Relaxed structures from a DFT study of Al on Ti's site in TiO2 (I41/amd)

They can include metastable forms and reference structures, such as a clean host or a free molecule. Learned potentials proposed many of the starting structures, and made any amorphous part.

The perfect supercell (108 O and 54 Ti atoms), relaxed in HSE06:
162
Lattice="-3.7593 7.5187 9.5863 -7.5187 3.7593 -9.5863 -13.1577 -1.8797 4.7931" pbc="T T T"
Ti -9.398 3.758 -7.189
O -11.279 3.76 -6.769
O -7.52 3.761 -6.769
O -13.158 3.758 -5.212
O -9.399 3.758 -5.212
Ti -15.039 3.76 -4.793
Ti -11.28 3.76 -4.793
Ti -7.52 3.76 -4.793
O -18.796 1.879 -4.373
O -15.037 1.879 -4.373
O -11.277 1.879 -4.373
O -7.518 1.88 -4.373
O -3.759 1.879 -4.373
O -11.277 5.639 -4.373
O -7.518 5.639 -4.373
O -18.799 3.759 -2.816
O -15.039 3.759 -2.816
O -11.28 3.759 -2.816
O -7.521 3.76 -2.816
O -11.28 7.519 -2.816
Ti -18.796 1.879 -2.396
Ti -15.037 1.879 -2.396
Ti -11.277 1.879 -2.396
Ti -7.518 1.879 -2.396
Ti -3.759 1.878 -2.396
Ti -15.037 5.638 -2.396
Ti -11.278 5.638 -2.396
Ti -7.518 5.638 -2.396
O -16.918 1.881 -1.976
O -13.158 1.881 -1.976
O -9.399 1.881 -1.976
O -5.64 1.881 -1.976
O -16.918 5.64 -1.976
O -13.158 5.64 -1.976
O -9.399 5.64 -1.976
O -18.797 1.878 -0.419
O -15.038 1.878 -0.419
O -11.278 1.878 -0.419
O -7.519 1.879 -0.419
O -3.76 1.879 -0.419
O -18.797 5.638 -0.419
O -15.038 5.638 -0.419
O -11.278 5.638 -0.419
O -7.519 5.638 -0.419
O -11.278 9.397 -0.419
Ti -16.919 1.881 0.001
Ti -13.159 1.881 0.001
Ti -9.4 1.881 0.001
Ti -5.641 1.881 0.001
Ti -1.882 1.881 0.001
Ti -20.678 5.64 0.001
Ti -16.919 5.64 0.001
Ti -13.159 5.64 0.001
Ti -9.4 5.64 0.001
Ti -5.641 5.64 0.001
Ti -13.159 9.399 0.001
Ti -9.4 9.399 0.001
O -13.157 0 0.42
O -9.398 0 0.42
O -5.638 0 0.42
O -1.879 0 0.42
O -16.916 3.759 0.42
O -13.157 3.759 0.42
O -9.398 3.759 0.42
O -5.638 3.759 0.42
O -16.916 7.518 0.42
O -13.157 7.519 0.42
O -9.398 7.519 0.42
O -16.919 1.88 1.977
O -13.159 1.88 1.977
O -9.4 1.88 1.977
O -5.641 1.88 1.977
O -1.882 1.88 1.977
O -20.678 5.639 1.977
O -16.919 5.639 1.977
O -13.159 5.639 1.977
O -9.4 5.639 1.977
O -5.641 5.639 1.977
O -16.919 9.398 1.977
O -13.16 9.398 1.977
O -9.4 9.399 1.977
Ti -13.157 -0.001 2.397
Ti -9.398 -0.001 2.397
Ti -5.638 -0.001 2.397
Ti -16.917 3.758 2.397
Ti -13.157 3.758 2.397
Ti -9.398 3.758 2.397
Ti -5.638 3.758 2.397
Ti -20.676 7.518 2.397
Ti -16.916 7.517 2.397
Ti -13.157 7.518 2.397
Ti -9.398 7.518 2.397
O -15.038 0.001 2.817
O -11.279 0.001 2.817
O -7.519 0.001 2.817
O -18.797 3.76 2.817
O -15.038 3.76 2.817
O -11.279 3.761 2.817
O -7.52 3.761 2.817
O -3.76 3.761 2.817
O -22.557 7.52 2.817
O -18.797 7.52 2.817
O -15.038 7.52 2.817
O -11.279 7.52 2.817
O -7.52 7.52 2.817
O -13.158 -0.001 4.374
O -9.399 -0.001 4.374
O -16.917 3.758 4.374
O -13.158 3.758 4.374
O -9.399 3.758 4.374
O -5.639 3.758 4.374
O -20.677 7.517 4.374
O -16.917 7.517 4.374
O -13.158 7.517 4.374
O -9.399 7.518 4.374
Ti -11.28 0.001 4.794
Ti -15.039 3.76 4.794
Ti -11.28 3.76 4.794
Ti -7.52 3.76 4.794
Ti -3.761 3.76 4.794
Ti -18.798 7.52 4.794
Ti -15.039 7.52 4.794
Ti -11.28 7.52 4.794
Ti -7.52 7.52 4.794
O -15.037 1.879 5.214
O -11.277 1.879 5.214
O -7.518 1.879 5.214
O -18.796 5.639 5.213
O -15.037 5.639 5.213
O -11.277 5.639 5.213
O -7.518 5.639 5.213
O -3.759 5.639 5.213
O -15.039 3.759 6.77
O -11.28 3.759 6.771
O -7.521 3.759 6.771
O -18.799 7.519 6.77
O -15.039 7.519 6.771
O -11.28 7.519 6.771
O -7.521 7.519 6.771
Ti -15.037 1.879 7.19
Ti -11.277 1.879 7.19
Ti -18.796 5.638 7.19
Ti -15.037 5.638 7.19
Ti -11.277 5.638 7.19
Ti -7.518 5.638 7.19
Ti -3.759 5.638 7.19
O -13.158 1.881 7.61
O -16.918 5.64 7.61
O -13.158 5.64 7.61
O -9.399 5.64 7.61
O -5.64 5.64 7.61
O -15.038 1.878 9.167
O -18.797 5.638 9.167
O -15.038 5.638 9.167
O -11.278 5.638 9.167
O -7.519 5.638 9.167
Ti -16.919 5.64 9.587
Ti -13.159 5.64 9.587
Ti -9.4 5.64 9.587
O -13.157 3.759 10.007
O -16.919 5.639 11.564
O -13.16 5.639 11.564

A periodic cell (1 Al, 108 O and 53 Ti atoms, charge -1), relaxed in HSE06:
162
Lattice="-3.7593 7.5187 9.5863 -7.5187 3.7593 -9.5863 -13.1577 -1.8797 4.7931" pbc="T T T"
Ti -9.394 3.77 -7.181
O -11.279 3.742 -6.758
O -7.517 3.764 -6.765
O -13.16 3.757 -5.212
O -9.398 3.759 -5.208
Ti -11.279 3.722 -4.766
Ti -15.043 3.758 -4.795
Ti -7.516 3.757 -4.798
O -18.792 1.879 -4.373
O -15.031 1.879 -4.382
O -7.524 1.88 -4.381
O -3.754 1.883 -4.378
O -11.28 5.617 -4.357
O -7.516 5.64 -4.373
O -11.278 1.88 -4.314
O -11.279 3.745 -2.776
O -18.797 3.76 -2.816
O -15.042 3.764 -2.821
O -7.516 3.763 -2.818
O -11.279 7.518 -2.819
Ti -18.77 1.88 -2.39
Ti -14.958 1.879 -2.396
Al -11.279 1.88 -2.396
Ti -7.595 1.881 -2.396
Ti -3.782 1.887 -2.395
Ti -15.034 5.635 -2.396
Ti -11.278 5.559 -2.396
Ti -7.516 5.633 -2.394
O -16.917 1.88 -1.973
O -13.144 1.88 -2.016
O -9.412 1.88 -2.015
O -5.638 1.882 -1.974
O -16.919 5.642 -1.975
O -13.163 5.643 -1.971
O -9.394 5.642 -1.971
O -11.279 1.879 -0.478
O -18.791 1.88 -0.415
O -15.016 1.881 -0.435
O -7.539 1.877 -0.435
O -3.761 1.878 -0.418
O -18.797 5.637 -0.417
O -15.039 5.639 -0.418
O -11.278 5.633 -0.41
O -7.515 5.637 -0.418
O -11.278 9.393 -0.419
Ti -16.901 1.881 -0.023
Ti -13.121 1.88 -0.026
Ti -9.437 1.88 -0.032
Ti -5.653 1.877 -0.025
Ti -1.883 1.883 0.001
Ti -20.681 5.636 0
Ti -16.917 5.641 0.003
Ti -13.157 5.643 0.003
Ti -9.401 5.64 -0.002
Ti -5.637 5.637 0.001
Ti -13.158 9.404 0.006
Ti -9.402 9.402 0.001
O -13.158 -0.001 0.416
O -9.4 -0.001 0.416
O -5.642 0.002 0.417
O -1.879 0.001 0.42
O -16.907 3.758 0.419
O -13.156 3.761 0.42
O -9.399 3.759 0.417
O -5.642 3.753 0.417
O -16.913 7.519 0.423
O -13.161 7.52 0.423
O -9.396 7.519 0.421
O -16.913 1.881 1.976
O -13.141 1.879 1.966
O -9.423 1.88 1.966
O -5.638 1.877 1.977
O -1.885 1.879 1.977
O -20.676 5.639 1.978
O -16.911 5.64 1.979
O -13.168 5.641 1.98
O -9.397 5.637 1.977
O -5.64 5.633 1.976
O -16.925 9.4 1.976
O -13.151 9.4 1.977
O -9.401 9.398 1.977
Ti -13.169 -0.005 2.389
Ti -9.4 0.005 2.391
Ti -5.63 0.006 2.403
Ti -13.165 3.75 2.391
Ti -5.631 3.748 2.397
Ti -16.907 3.751 2.398
Ti -9.399 3.751 2.39
Ti -20.674 7.517 2.397
Ti -16.91 7.518 2.404
Ti -13.163 7.519 2.404
Ti -9.397 7.515 2.397
O -15.038 0.005 2.818
O -11.281 -0.007 2.817
O -7.522 0.01 2.815
O -18.792 3.76 2.818
O -15.035 3.758 2.818
O -11.281 3.767 2.818
O -7.52 3.753 2.816
O -3.762 3.755 2.818
O -22.556 7.521 2.817
O -18.796 7.517 2.817
O -15.038 7.542 2.828
O -11.279 7.515 2.817
O -7.519 7.517 2.816
O -13.159 -0.002 4.374
O -9.401 0.003 4.371
O -5.638 3.749 4.375
O -16.912 3.761 4.377
O -13.161 3.762 4.377
O -9.399 3.754 4.372
O -20.677 7.516 4.374
O -16.917 7.519 4.378
O -13.157 7.52 4.378
O -9.397 7.52 4.373
Ti -11.284 0 4.788
Ti -3.761 3.743 4.817
Ti -15.035 3.773 4.82
Ti -11.282 3.762 4.79
Ti -7.521 3.759 4.791
Ti -18.798 7.521 4.796
Ti -11.279 7.523 4.795
Ti -7.516 7.523 4.794
Ti -15.038 7.556 4.826
O -15.037 1.881 5.212
O -11.281 1.879 5.212
O -7.519 1.881 5.213
O -18.795 5.635 5.212
O -11.276 5.637 5.212
O -7.518 5.638 5.212
O -3.761 5.633 5.21
O -15.036 5.658 5.229
O -15.04 3.758 6.768
O -11.279 3.758 6.77
O -7.522 3.761 6.769
O -18.8 7.513 6.766
O -15.039 7.532 6.809
O -11.276 7.514 6.766
O -7.52 7.52 6.767
Ti -15.045 1.902 7.189
Ti -11.279 1.878 7.191
Ti -18.792 5.636 7.189
Ti -11.279 5.639 7.19
Ti -7.518 5.639 7.19
Ti -3.76 5.611 7.185
Ti -15.039 5.714 7.19
O -13.16 1.881 7.613
O -16.922 5.636 7.612
O -13.154 5.637 7.615
O -9.398 5.639 7.611
O -5.641 5.639 7.61
O -15.042 1.873 9.172
O -18.798 5.636 9.168
O -15.038 5.643 9.175
O -11.276 5.636 9.168
O -7.519 5.641 9.168
Ti -16.916 5.635 9.592
Ti -13.163 5.639 9.586
Ti -9.401 5.642 9.59
O -13.159 3.758 10.007
O -16.922 5.637 11.559
O -13.155 5.639 11.564

The perfect supercell (108 O and 54 Ti atoms), relaxed in DD-r2SCAN (16.6% exact exchange):
162
Lattice="-3.7584 7.5168 9.5413 -7.5168 3.7584 -9.5413 -13.1544 -1.8792 4.7706" pbc="T T T"
Ti -9.396 3.757 -7.155
O -11.276 3.76 -6.744
O -7.518 3.76 -6.744
O -13.155 3.757 -5.181
O -9.397 3.757 -5.181
Ti -15.035 3.759 -4.77
Ti -11.277 3.759 -4.77
Ti -7.518 3.76 -4.77
O -18.791 1.879 -4.359
O -15.033 1.879 -4.359
O -11.275 1.879 -4.359
O -7.516 1.879 -4.359
O -3.758 1.879 -4.359
O -11.275 5.637 -4.359
O -7.516 5.638 -4.359
O -18.794 3.759 -2.796
O -15.035 3.758 -2.796
O -11.277 3.759 -2.796
O -7.519 3.759 -2.796
O -11.277 7.517 -2.796
Ti -18.792 1.878 -2.385
Ti -15.033 1.878 -2.385
Ti -11.275 1.878 -2.385
Ti -7.517 1.878 -2.385
Ti -3.758 1.878 -2.385
Ti -15.033 5.637 -2.385
Ti -11.275 5.637 -2.385
Ti -7.517 5.637 -2.385
O -16.914 1.88 -1.974
O -13.155 1.88 -1.974
O -9.397 1.88 -1.974
O -5.639 1.88 -1.974
O -16.914 5.639 -1.974
O -13.155 5.639 -1.974
O -9.397 5.639 -1.974
O -18.793 1.878 -0.41
O -15.034 1.878 -0.41
O -11.276 1.878 -0.41
O -7.517 1.878 -0.41
O -3.759 1.878 -0.41
O -18.792 5.636 -0.41
O -15.034 5.636 -0.41
O -11.276 5.636 -0.41
O -7.517 5.636 -0.41
O -11.276 9.395 -0.41
Ti -16.914 1.88 0.001
Ti -13.156 1.88 0.001
Ti -9.398 1.88 0.001
Ti -5.639 1.88 0.001
Ti -1.881 1.88 0.001
Ti -20.673 5.639 0.001
Ti -16.914 5.638 0.001
Ti -13.156 5.638 0.001
Ti -9.398 5.638 0.001
Ti -5.639 5.638 0.001
Ti -13.156 9.397 0
Ti -9.398 9.397 0.001
O -13.154 0 0.412
O -9.395 0 0.412
O -5.637 0 0.412
O -1.879 0 0.411
O -16.912 3.758 0.412
O -13.154 3.758 0.411
O -9.396 3.758 0.412
O -5.637 3.758 0.412
O -16.912 7.517 0.412
O -13.154 7.517 0.411
O -9.396 7.517 0.412
O -16.915 1.879 1.975
O -13.156 1.879 1.975
O -9.398 1.879 1.975
O -5.64 1.879 1.975
O -1.881 1.879 1.975
O -20.673 5.638 1.975
O -16.915 5.638 1.975
O -13.156 5.638 1.975
O -9.398 5.638 1.975
O -5.64 5.638 1.975
O -16.915 9.396 1.975
O -13.156 9.396 1.975
O -9.398 9.396 1.975
Ti -13.154 -0.001 2.386
Ti -9.396 -0.001 2.386
Ti -5.637 -0.001 2.386
Ti -16.913 3.757 2.386
Ti -13.154 3.757 2.386
Ti -9.396 3.757 2.386
Ti -5.637 3.757 2.386
Ti -20.671 7.516 2.386
Ti -16.912 7.516 2.386
Ti -13.154 7.516 2.386
Ti -9.396 7.516 2.386
O -15.034 0.001 2.797
O -11.276 0.001 2.797
O -7.518 0.001 2.797
O -18.793 3.759 2.797
O -15.034 3.76 2.797
O -11.276 3.76 2.797
O -7.518 3.76 2.797
O -3.759 3.76 2.797
O -22.551 7.518 2.797
O -18.793 7.518 2.797
O -15.034 7.518 2.797
O -11.276 7.518 2.797
O -7.518 7.518 2.797
O -13.155 -0.001 4.36
O -9.396 -0.001 4.36
O -16.913 3.757 4.36
O -13.155 3.757 4.36
O -9.397 3.757 4.36
O -5.638 3.757 4.36
O -20.672 7.516 4.36
O -16.913 7.516 4.36
O -13.155 7.516 4.36
O -9.397 7.516 4.36
Ti -11.277 0.001 4.771
Ti -15.035 3.759 4.771
Ti -11.277 3.759 4.771
Ti -7.518 3.759 4.771
Ti -3.76 3.759 4.771
Ti -18.793 7.518 4.771
Ti -15.035 7.518 4.771
Ti -11.277 7.518 4.771
Ti -7.518 7.518 4.771
O -15.033 1.879 5.182
O -11.275 1.879 5.182
O -7.516 1.879 5.182
O -18.792 5.637 5.182
O -15.033 5.637 5.182
O -11.275 5.637 5.182
O -7.516 5.638 5.182
O -3.758 5.637 5.182
O -15.035 3.758 6.746
O -11.277 3.759 6.746
O -7.519 3.759 6.746
O -18.794 7.517 6.746
O -15.035 7.517 6.746
O -11.277 7.517 6.746
O -7.519 7.517 6.746
Ti -15.033 1.878 7.157
Ti -11.275 1.878 7.157
Ti -18.792 5.637 7.156
Ti -15.033 5.637 7.157
Ti -11.275 5.637 7.157
Ti -7.516 5.637 7.156
Ti -3.758 5.637 7.157
O -13.155 1.88 7.568
O -16.914 5.639 7.567
O -13.155 5.639 7.568
O -9.397 5.639 7.567
O -5.638 5.639 7.567
O -15.034 1.878 9.131
O -18.793 5.636 9.131
O -15.034 5.636 9.131
O -11.276 5.636 9.131
O -7.517 5.636 9.131
Ti -16.914 5.639 9.542
Ti -13.156 5.639 9.542
Ti -9.398 5.638 9.542
O -13.154 3.758 9.953
O -16.915 5.638 11.516
O -13.156 5.638 11.516

A periodic cell (1 Al, 108 O and 53 Ti atoms, charge -1), relaxed in DD-r2SCAN (16.6% exact exchange):
162
Lattice="-3.7584 7.5168 9.5413 -7.5168 3.7584 -9.5413 -13.1544 -1.8792 4.7706" pbc="T T T"
Ti -9.392 3.77 -7.147
O -11.276 3.74 -6.733
O -7.515 3.764 -6.74
O -13.157 3.756 -5.18
O -9.396 3.759 -5.176
Ti -15.039 3.757 -4.773
Ti -7.513 3.757 -4.776
Ti -11.276 3.72 -4.742
O -18.788 1.88 -4.36
O -15.029 1.88 -4.369
O -7.522 1.88 -4.368
O -3.752 1.883 -4.364
O -7.514 5.639 -4.36
O -11.275 1.88 -4.297
O -11.277 5.615 -4.342
O -11.277 3.741 -2.756
O -18.793 3.76 -2.796
O -15.039 3.763 -2.801
O -7.515 3.763 -2.798
O -11.277 7.514 -2.797
Ti -18.766 1.88 -2.379
Ti -14.954 1.879 -2.386
Al -11.276 1.88 -2.385
Ti -7.594 1.881 -2.385
Ti -3.782 1.887 -2.384
Ti -15.031 5.635 -2.385
Ti -11.276 5.558 -2.384
Ti -7.515 5.632 -2.383
O -16.911 1.88 -1.972
O -13.137 1.88 -2.014
O -9.414 1.88 -2.013
O -5.639 1.882 -1.973
O -16.915 5.641 -1.973
O -13.16 5.642 -1.969
O -9.392 5.64 -1.969
O -11.276 1.879 -0.472
O -18.786 1.88 -0.407
O -15.011 1.881 -0.427
O -7.538 1.877 -0.427
O -3.762 1.879 -0.41
O -18.792 5.637 -0.409
O -15.036 5.638 -0.41
O -11.276 5.632 -0.401
O -7.514 5.636 -0.409
O -11.276 9.391 -0.41
Ti -16.895 1.881 -0.024
Ti -13.116 1.88 -0.028
Ti -9.436 1.88 -0.033
Ti -5.654 1.877 -0.026
Ti -1.885 1.884 0.001
Ti -20.677 5.635 0
Ti -16.913 5.64 0.003
Ti -13.154 5.643 0.004
Ti -9.399 5.639 -0.002
Ti -5.636 5.636 0.001
Ti -13.155 9.402 0.007
Ti -9.401 9.4 0.001
O -13.155 -0.001 0.407
O -9.399 -0.001 0.407
O -5.641 0.003 0.408
O -1.88 0.002 0.412
O -16.903 3.758 0.41
O -13.153 3.761 0.411
O -9.397 3.759 0.407
O -5.641 3.753 0.408
O -16.908 7.518 0.414
O -13.159 7.519 0.415
O -9.394 7.517 0.412
O -16.909 1.881 1.973
O -13.137 1.879 1.964
O -9.423 1.88 1.963
O -5.637 1.877 1.973
O -1.886 1.88 1.974
O -20.672 5.638 1.976
O -16.907 5.639 1.976
O -13.166 5.641 1.977
O -9.395 5.636 1.975
O -5.639 5.633 1.974
O -16.923 9.399 1.974
O -13.147 9.399 1.975
O -9.399 9.396 1.975
Ti -13.167 -0.004 2.377
Ti -9.398 0.006 2.379
Ti -5.629 0.007 2.392
Ti -13.162 3.749 2.379
Ti -5.63 3.748 2.386
Ti -16.903 3.751 2.386
Ti -9.397 3.751 2.379
Ti -20.669 7.516 2.386
Ti -16.906 7.517 2.393
Ti -13.161 7.518 2.393
Ti -9.396 7.514 2.386
O -15.035 0.006 2.797
O -11.279 -0.008 2.797
O -7.52 0.011 2.795
O -18.788 3.759 2.798
O -15.032 3.757 2.798
O -11.279 3.768 2.798
O -7.519 3.752 2.795
O -3.761 3.754 2.799
O -22.551 7.52 2.797
O -18.792 7.515 2.797
O -15.035 7.543 2.809
O -11.276 7.513 2.797
O -7.518 7.517 2.796
O -13.157 0 4.36
O -9.399 0.004 4.357
O -5.638 3.748 4.362
O -16.908 3.762 4.364
O -13.158 3.762 4.364
O -9.398 3.753 4.358
O -20.673 7.514 4.36
O -16.914 7.518 4.364
O -13.154 7.519 4.365
O -9.395 7.518 4.36
Ti -11.282 0 4.765
Ti -3.761 3.74 4.795
Ti -15.032 3.774 4.798
Ti -11.28 3.761 4.768
Ti -7.52 3.758 4.769
Ti -18.794 7.519 4.774
Ti -11.276 7.521 4.772
Ti -7.515 7.522 4.772
Ti -15.035 7.556 4.805
O -15.034 1.882 5.182
O -11.279 1.879 5.181
O -7.518 1.881 5.182
O -18.791 5.634 5.181
O -11.273 5.636 5.181
O -7.517 5.637 5.18
O -3.76 5.631 5.179
O -15.033 5.659 5.199
O -15.037 3.759 6.745
O -11.277 3.758 6.745
O -7.521 3.76 6.744
O -18.795 7.512 6.741
O -11.274 7.513 6.741
O -7.519 7.519 6.742
O -15.035 7.534 6.785
Ti -15.042 1.902 7.156
Ti -11.277 1.878 7.157
Ti -18.788 5.635 7.155
Ti -11.277 5.639 7.157
Ti -7.517 5.638 7.156
Ti -3.76 5.61 7.151
Ti -15.036 5.714 7.157
O -13.157 1.881 7.571
O -16.918 5.635 7.57
O -13.152 5.636 7.572
O -9.396 5.638 7.568
O -5.64 5.638 7.568
O -15.038 1.872 9.136
O -18.794 5.634 9.132
O -15.035 5.642 9.14
O -11.274 5.635 9.132
O -7.518 5.641 9.132
Ti -16.912 5.633 9.548
Ti -13.16 5.638 9.541
Ti -9.4 5.641 9.545
O -13.157 3.757 9.953
O -16.919 5.635 11.512
O -13.152 5.638 11.516

The perfect supercell (108 O and 54 Ti atoms), relaxed in r2SCAN:
162
Lattice="-3.7774 7.5549 9.5809 -7.5549 3.7774 -9.5809 -13.221 -1.8887 4.7904" pbc="T T T"
Ti -9.443 3.776 -7.185
O -11.333 3.779 -6.776
O -7.556 3.779 -6.776
O -13.221 3.776 -5.199
O -9.444 3.776 -5.199
Ti -15.112 3.779 -4.79
Ti -11.334 3.779 -4.79
Ti -7.557 3.779 -4.79
O -18.886 1.888 -4.381
O -15.109 1.888 -4.381
O -11.331 1.888 -4.381
O -7.554 1.889 -4.381
O -3.776 1.888 -4.381
O -11.331 5.666 -4.381
O -7.554 5.666 -4.381
O -18.89 3.778 -2.804
O -15.112 3.778 -2.804
O -11.335 3.778 -2.804
O -7.557 3.778 -2.804
O -11.335 7.555 -2.804
Ti -18.886 1.887 -2.395
Ti -15.109 1.887 -2.395
Ti -11.331 1.887 -2.395
Ti -7.554 1.887 -2.395
Ti -3.777 1.887 -2.395
Ti -15.109 5.665 -2.395
Ti -11.331 5.665 -2.395
Ti -7.554 5.665 -2.395
O -16.999 1.89 -1.985
O -13.222 1.89 -1.985
O -9.444 1.89 -1.985
O -5.667 1.89 -1.985
O -16.999 5.668 -1.985
O -13.222 5.668 -1.985
O -9.444 5.668 -1.985
O -18.888 1.887 -0.409
O -15.11 1.887 -0.409
O -11.333 1.887 -0.409
O -7.555 1.887 -0.409
O -3.778 1.887 -0.409
O -18.888 5.664 -0.409
O -15.11 5.664 -0.409
O -11.333 5.664 -0.409
O -7.555 5.664 -0.409
O -11.333 9.442 -0.409
Ti -17.001 1.89 0.001
Ti -13.223 1.89 0.001
Ti -9.446 1.89 0.001
Ti -5.668 1.89 0.001
Ti -1.891 1.89 0.001
Ti -20.778 5.668 0.001
Ti -17 5.667 0.001
Ti -13.223 5.668 0.001
Ti -9.446 5.668 0.001
Ti -5.668 5.668 0.001
Ti -13.223 9.445 0.001
Ti -9.446 9.445 0.001
O -13.22 0 0.41
O -9.442 0 0.41
O -5.665 0 0.41
O -1.888 0 0.41
O -16.997 3.777 0.41
O -13.22 3.777 0.41
O -9.442 3.777 0.41
O -5.665 3.777 0.41
O -16.997 7.555 0.41
O -13.22 7.555 0.41
O -9.442 7.555 0.41
O -17.001 1.889 1.987
O -13.223 1.889 1.987
O -9.446 1.889 1.987
O -5.668 1.889 1.987
O -1.891 1.889 1.987
O -20.778 5.666 1.987
O -17.001 5.666 1.987
O -13.223 5.666 1.987
O -9.446 5.666 1.987
O -5.669 5.666 1.987
O -17.001 9.444 1.987
O -13.223 9.444 1.987
O -9.446 9.444 1.987
Ti -13.22 -0.002 2.396
Ti -9.443 -0.002 2.396
Ti -5.665 -0.002 2.396
Ti -16.998 3.776 2.396
Ti -13.22 3.776 2.396
Ti -9.443 3.776 2.396
Ti -5.665 3.776 2.396
Ti -20.775 7.553 2.396
Ti -16.997 7.553 2.396
Ti -13.22 7.553 2.396
Ti -9.443 7.553 2.396
O -15.111 0.002 2.805
O -11.333 0.002 2.805
O -7.556 0.002 2.805
O -18.888 3.779 2.805
O -15.111 3.779 2.805
O -11.333 3.779 2.805
O -7.556 3.779 2.805
O -3.778 3.779 2.805
O -22.665 7.557 2.805
O -18.888 7.557 2.805
O -15.111 7.557 2.805
O -11.333 7.557 2.805
O -7.556 7.557 2.805
O -13.221 -0.002 4.382
O -9.444 -0.002 4.382
O -16.999 3.776 4.382
O -13.221 3.776 4.382
O -9.444 3.776 4.382
O -5.667 3.776 4.382
O -20.776 7.553 4.382
O -16.999 7.553 4.382
O -13.221 7.553 4.382
O -9.444 7.553 4.382
Ti -11.334 0.001 4.791
Ti -15.112 3.779 4.791
Ti -11.334 3.779 4.791
Ti -7.557 3.779 4.791
Ti -3.779 3.779 4.791
Ti -18.889 7.556 4.791
Ti -15.112 7.556 4.791
Ti -11.334 7.556 4.791
Ti -7.557 7.556 4.791
O -15.109 1.888 5.2
O -11.331 1.888 5.2
O -7.554 1.888 5.2
O -18.886 5.666 5.2
O -15.109 5.666 5.2
O -11.331 5.666 5.2
O -7.554 5.666 5.2
O -3.776 5.666 5.2
O -15.112 3.778 6.777
O -11.335 3.778 6.777
O -7.557 3.778 6.777
O -18.889 7.555 6.777
O -15.112 7.555 6.777
O -11.335 7.555 6.777
O -7.557 7.555 6.777
Ti -15.109 1.887 7.186
Ti -11.331 1.887 7.186
Ti -18.886 5.665 7.186
Ti -15.109 5.665 7.186
Ti -11.331 5.665 7.186
Ti -7.554 5.665 7.186
Ti -3.777 5.665 7.186
O -13.222 1.89 7.595
O -16.999 5.668 7.595
O -13.222 5.668 7.595
O -9.444 5.668 7.595
O -5.667 5.668 7.595
O -15.11 1.887 9.172
O -18.888 5.664 9.172
O -15.11 5.664 9.172
O -11.333 5.664 9.172
O -7.555 5.664 9.172
Ti -17.001 5.668 9.581
Ti -13.223 5.668 9.581
Ti -9.446 5.668 9.581
O -13.22 3.777 9.991
O -17.001 5.666 11.567
O -13.223 5.666 11.568
